Relaxed point defects in YCuSe2 (P3m1)

Each is one defect in a periodic cell, named by the atoms that it adds and removes. Nearby atoms may have rearranged, and its site needn't be the most stable one. Unless it was free, the lattice is the bulk crystal's, which may come from another functional.

One interstitial H atom (Cu12HSe24Y12, charge +1), loosely relaxed in r2SCAN:
49
Lattice="8.1607 0 -6.4042 -4.0804 7.0674 -6.4042 4.0804 7.0674 6.4042" pbc="T T T"
Cu 2.02 5.906 -8.852
Cu 6.1 5.9 -8.863
Cu 4.075 9.429 -8.684
Se 4.062 4.726 -8.161
Se 2.032 8.249 -8.112
Se 6.126 8.247 -8.117
Y 6.062 3.608 -6.482
Y 2.033 3.532 -6.384
Y -0.002 7.061 -6.372
Y 4.079 7.074 -6.352
Y 8.168 7.071 -6.373
Y 6.129 10.605 -6.355
Y 2.031 10.602 -6.345
H 6.874 1.508 -4.888
Se 4.119 2.37 -4.882
Se -2.054 5.894 -4.873
Se 2.036 5.883 -4.863
Se 6.132 5.874 -4.866
Se -0.074 9.435 -4.878
Se 8.174 9.42 -4.859
Se 6.155 13 -4.872
Se 4.083 9.433 -4.844
Se 8.127 2.357 -4.741
Cu 4.081 2.364 -2.468
Cu 2.037 5.897 -2.455
Cu 10.204 5.891 -2.465
Cu -0.001 9.407 -2.457
Cu 2.04 12.946 -2.455
Cu -0.001 2.361 -2.439
Cu 6.137 5.905 -2.45
Cu 4.076 9.425 -2.427
Cu 8.158 9.427 -2.445
Se 2.05 1.171 -1.763
Se -0.008 4.72 -1.757
Se 4.093 4.717 -1.762
Se 0.001 11.759 -1.759
Se 8.164 4.722 -1.712
Se 2.039 8.243 -1.735
Se 6.12 8.245 -1.731
Se 10.213 8.248 -1.733
Se 4.085 11.78 -1.732
Y 2.094 3.562 -0.131
Y 0.039 14.052 -0.084
Y 4.073 7.068 0.028
Y 8.155 7.073 0.014
Y 2.052 10.589 0.022
Se 2.024 5.814 1.522
Se 6.124 5.9 1.54
Se 4.087 9.415 1.546

One interstitial H atom (Cu12HSe24Y12, charge -1), loosely relaxed in r2SCAN:
49
Lattice="8.1607 0 -6.4042 -4.0804 7.0674 -6.4042 4.0804 7.0674 6.4042" pbc="T T T"
Cu 2.031 5.898 -8.897
Cu 6.133 5.875 -8.783
Cu 4.054 9.417 -8.786
Se 4.051 4.72 -8.156
Se 2.004 8.232 -8.112
Se 6.122 8.243 -8.132
Y 2.005 3.562 -6.395
Y 6.08 3.559 -6.442
Y 4.033 7.073 -6.383
Y 6.153 10.641 -6.385
Y -3.855 7.193 -6.308
Y -0.222 7.19 -6.31
H -2.033 8.228 -5.803
Se 4.058 2.382 -4.897
Se 1.955 5.932 -4.904
Se 6.091 5.914 -4.871
Se 4.115 9.439 -4.869
Se 8.151 9.382 -4.871
Se 6.203 13.013 -4.904
Se 7.972 2.46 -4.785
Se -2.04 5.687 -4.778
Se 0.191 9.522 -4.779
Cu -0.037 2.374 -2.454
Cu 4.105 2.378 -2.459
Cu 2.041 5.885 -2.493
Cu 10.202 5.896 -2.496
Cu 2.042 12.931 -2.452
Cu 6.103 5.885 -2.449
Cu -0.004 9.45 -2.382
Cu 4.076 9.443 -2.447
Cu 8.169 9.416 -2.447
Se 2.039 1.182 -2.062
Se 8.185 4.732 -1.752
Se 2.049 8.213 -1.751
Se 0.035 4.688 -1.711
Se 4.063 4.696 -1.728
Se 6.121 8.247 -1.736
Se 10.223 8.235 -1.732
Se 0.006 11.817 -1.715
Se 4.08 11.807 -1.73
Y 6.159 3.561 -0.031
Y 0.015 7.019 0.021
Y 4.076 7.022 0.009
Y 8.204 7.085 0.009
Y 2.036 10.559 -0.033
Y 2.043 3.273 0.1
Se 2.046 5.799 1.498
Se 6.156 5.902 1.505
Se 4.07 9.391 1.505

One interstitial H atom (Cu12HSe24Y12, atomic moments summing to 0.8 μB), loosely relaxed in r2SCAN:
49
Lattice="8.1607 0 -6.4042 -4.0804 7.0674 -6.4042 4.0804 7.0674 6.4042" pbc="T T T"
Cu 6.137 5.895 -8.856
Cu 2.061 5.884 -8.776
Cu 4.085 9.444 -8.779
Se 4.124 4.697 -8.098
Se 2.054 8.25 -8.111
Se 6.144 8.233 -8.118
Y 2.04 3.578 -6.397
Y 4.099 7.04 -6.351
Y 8.17 7.04 -6.375
Y 6.126 10.583 -6.392
Y 8.011 0.088 -6.308
Y 6.135 3.361 -6.307
Y -0.011 7.082 -6.342
Y 2.075 10.627 -6.346
H 6.138 1.199 -5.949
Se 6.149 5.825 -4.869
Se -2.088 5.934 -4.864
Se 8.157 9.402 -4.865
Se 3.956 2.432 -4.769
Se 8.305 2.436 -4.782
Se 2.031 5.909 -4.838
Se 0.024 9.449 -4.839
Se 4.103 9.402 -4.838
Se 6.131 12.817 -4.774
Cu 0.034 2.374 -2.451
Cu 6.136 5.906 -2.46
Cu 10.206 5.901 -2.454
Cu 4.07 2.36 -2.366
Cu 2.046 5.897 -2.422
Cu 0.014 9.445 -2.422
Cu 4.11 9.431 -2.423
Cu 8.179 9.425 -2.44
Cu 2.042 12.969 -2.447
Se 10.235 8.26 -2.02
Se 2.027 1.174 -1.683
Se 0.007 4.706 -1.703
Se 4.115 4.731 -1.722
Se 8.183 4.745 -1.708
Se 6.166 8.248 -1.706
Se 2.061 8.258 -1.707
Se 0.005 11.811 -1.712
Se 4.074 11.796 -1.71
Y 2.084 3.551 0.009
Y 4.124 7.081 0.032
Y 2.023 10.638 0.032
Y 8.324 7.154 0.099
Se 2.072 5.885 1.535
Se 6.2 5.944 1.544
Se 4.088 9.456 1.541
